Relaxed structures from a DFT study of gaseous ZrCpF; name: (cyclopentadienyl)fluorozirconium

They can include metastable forms and fragments. An ion may have rearranged or come apart. Learned potentials proposed many of the starting structures.

The neutral form of ZrCpF (5 C, 1 F, 5 H and 1 Zr atoms, triplet), relaxed in ωB97X-D3(BJ):
12
pbc="F F F"
Zr 1.396 0.418 0.788
C -0.804 -0.707 0.738
C -0.092 -1.298 -0.33
C 0.16 -0.305 -1.296
C -0.393 0.913 -0.835
C -0.996 0.666 0.428
H -1.164 -1.218 1.619
H 0.226 -2.329 -0.387
H 0.7 -0.446 -2.222
H -0.389 1.853 -1.367
H -1.55 1.381 1.019
F 2.907 1.072 1.844

The cation of ZrCpF (5 C, 1 F, 5 H and 1 Zr atoms, charge +1, doublet), relaxed in ωB97X-D3(BJ):
12
pbc="F F F"
Zr -1.153 0.865 -0.714
C -0.504 -1.021 0.582
C 0.23 -1.101 -0.639
C 1.148 -0.018 -0.667
C 0.986 0.73 0.522
C -0.034 0.12 1.296
H -1.24 -1.733 0.931
H 0.139 -1.876 -1.389
H 1.854 0.196 -1.459
H 1.544 1.617 0.793
H -0.366 0.44 2.275
F -2.603 1.781 -1.531

The anion of ZrCpF (5 C, 1 F, 5 H and 1 Zr atoms, charge -1, quartet), relaxed in ωB97X-D3(BJ):
12
pbc="F F F"
Zr 1.446 0.336 0.714
C -0.794 -0.666 0.756
C -0.128 -1.32 -0.316
C 0.142 -0.356 -1.321
C -0.355 0.899 -0.876
C -0.938 0.708 0.409
H -1.152 -1.135 1.662
H 0.13 -2.367 -0.358
H 0.648 -0.54 -2.257
H -0.319 1.828 -1.426
H -1.427 1.467 1.005
F 2.747 1.147 2.007
